Relaxed surfaces of Ce6Fe2Ga (C2/m)

Miller indices refer to the conventional cell with roughly a = 9.5 Å, b = 5.2 Å, c = 8.6 Å, beta = 98.4°. A slab's termination, or an adsorbate's site, needn't be the most stable one. Unless it was free, the lattice is the bulk crystal's, which may come from another functional.

A (010) slab (30 Ce, 10 Fe and 5 Ga atoms, net moment 11.6 μB), relaxed in r2SCAN:
45
Lattice="8.6275 0 0 1.3704 9.3453 0 0 0 25.9386" pbc="T T F"
Ce 5.568 0.419 7.438
Ce 4.43 8.927 7.438
Ce 6.046 3.865 7.691
Ce 3.952 5.48 7.691
Ce 1.634 2.818 7.847
Ce 8.364 6.527 7.847
Ga 0 0 7.91
Fe 3.596 2.511 7.958
Fe 6.402 6.834 7.958
Ce 7.754 1.785 10.277
Fe 5.764 2.133 10.285
Fe 4.234 7.212 10.285
Ce 2.244 7.561 10.277
Ce 3.258 0.852 10.352
Ga 0.685 4.673 10.355
Ce 6.739 8.493 10.352
Ce 3.761 4.19 10.484
Ce 6.237 5.156 10.484
Ga 0 0 12.969
Ce 5.58 0.464 12.969
Fe 3.453 2.566 12.969
Ce 1.465 2.852 12.969
Ce 6.247 3.581 12.969
Ce 3.751 5.764 12.969
Ce 8.533 6.494 12.969
Fe 6.545 6.78 12.969
Ce 4.418 8.881 12.969
Ce 3.761 4.19 15.455
Ce 6.237 5.156 15.455
Ce 3.258 0.852 15.587
Ga 0.685 4.673 15.584
Ce 6.739 8.493 15.587
Ce 7.754 1.785 15.662
Fe 5.764 2.133 15.654
Fe 4.234 7.212 15.654
Ce 2.244 7.561 15.662
Ga 0 0 18.028
Fe 3.596 2.511 17.981
Fe 6.402 6.834 17.981
Ce 1.634 2.818 18.091
Ce 8.364 6.527 18.091
Ce 6.046 3.865 18.248
Ce 3.952 5.48 18.248
Ce 5.568 0.419 18.501
Ce 4.43 8.927 18.501

A (20-1) slab (18 Ce, 6 Fe and 3 Ga atoms, net moment 10.5 μB), relaxed in r2SCAN:
27
Lattice="5.1793 0 0 2.5897 9.2149 0 0 0 28.0424" pbc="T T F"
Ce 5.168 4.106 7.717
Ce 2.594 6.442 8.267
Ce 2.581 1.364 8.516
Fe 2.577 3.258 9.065
Ga 2.584 9.152 9.764
Fe 5.181 5.755 9.893
Ce 5.168 2.846 10.732
Ce 5.176 7.616 10.691
Ce 2.587 5.241 11.358
Ce 2.583 2.077 12.125
Ce 5.178 4.571 12.754
Ce 2.587 9.023 13.02
Fe 5.174 1.719 13.672
Ga 5.179 7.436 14.021
Fe 2.595 3.938 14.37
Ce 2.592 5.849 15.022
Ce 2.591 1.086 15.288
Ce 5.186 3.58 15.918
Ce 5.182 0.416 16.685
Ce 2.601 2.811 17.311
Ce 5.183 7.256 17.351
Fe 5.178 9.117 18.149
Ga 2.595 5.72 18.279
Fe 5.192 2.399 18.978
Ce 5.188 4.294 19.527
Ce 2.585 8.43 19.776
Ce 2.601 1.551 20.326

A (310) slab (24 Ce, 8 Fe and 4 Ga atoms, net moment 12.9 μB), relaxed in r2SCAN:
36
Lattice="8.6275 0 0 0.6852 9.0659 0 0 0 24.5045" pbc="T T F"
Ce 7.123 6.677 7.561
Ce 6.305 0.749 7.795
Fe 6.672 3.69 8.07
Ce 8.634 3.432 8.153
Ce 3.87 3.004 8.288
Ga 0.56 0.029 8.358
Ce 3.755 0.023 8.447
Ce 2.522 6.181 8.434
Fe 4.439 5.92 8.896
Fe 6.447 7.751 10.237
Ce 6.183 1.672 10.434
Ce 6.332 4.648 10.544
Ce 8.41 7.589 10.717
Ce 1.481 1.438 11.018
Ga 0.803 4.624 10.97
Fe 3.461 1.33 11.252
Ce 3.796 4.248 11.34
Ce 3.973 7.278 11.491
Ce 6.024 6.415 13.014
Ce 5.517 0.38 13.165
Fe 5.852 3.298 13.253
Ga 8.51 0.003 13.534
Ce 7.832 3.19 13.487
Ce 1.588 6.104 13.788
Ce 3.666 9.045 13.96
Ce 3.13 2.956 14.07
Fe 3.55 5.942 14.268
Fe 5.559 7.773 15.609
Ce 5.557 4.605 16.058
Ga 8.753 4.598 16.147
Ce 7.476 7.513 16.07
Ce 5.443 1.624 16.217
Fe 2.641 0.938 16.434
Ce 0.679 1.196 16.351
Ce 3.008 3.879 16.71
Ce 2.875 7.016 16.944

A (31-1) slab (24 Ce, 8 Fe and 4 Ga atoms, net moment 15.6 μB), relaxed in r2SCAN:
36
Lattice="9.0918 0 0 4.0158 8.6887 0 0 0 24.6722" pbc="T T F"
Ce 8.759 1.818 7.557
Ce 5.441 1.334 8.019
Fe 2.43 1.798 8.132
Ce 6.393 8.498 8.278
Ce 9.538 6.243 8.364
Ga 12.46 7.517 8.54
Ce 6.482 4.598 8.608
Ce 3.452 4.428 8.766
Fe 9.541 4.353 8.99
Fe 7.499 2.515 10.329
Ce 4.31 2.527 10.434
Ce 1.367 2.217 10.644
Ce 7.469 0.559 10.881
Ga 8.421 8.143 10.862
Ce 5.304 7.053 11.142
Fe 5.25 5.056 11.464
Ce 8.34 5.096 11.547
Ce 11.357 5.382 11.455
Ce 9.194 3.091 13.125
Ce 6.177 2.805 13.217
Fe 3.192 3.131 13.208
Ce 3.137 1.133 13.53
Ga 0.021 0.044 13.811
Ce 10.065 7.628 13.791
Ce 7.074 5.97 14.028
Ce 4.132 5.66 14.238
Fe 10.035 5.672 14.343
Fe 7.992 3.834 15.682
Ce 4.989 3.758 15.907
Ga 5.073 0.67 16.132
Ce 1.96 3.589 16.064
Ce 7.995 1.944 16.308
Ce 6.064 8.378 16.394
Fe 6.011 6.388 16.54
Ce 12.092 6.853 16.653
Ce 8.774 6.369 17.115
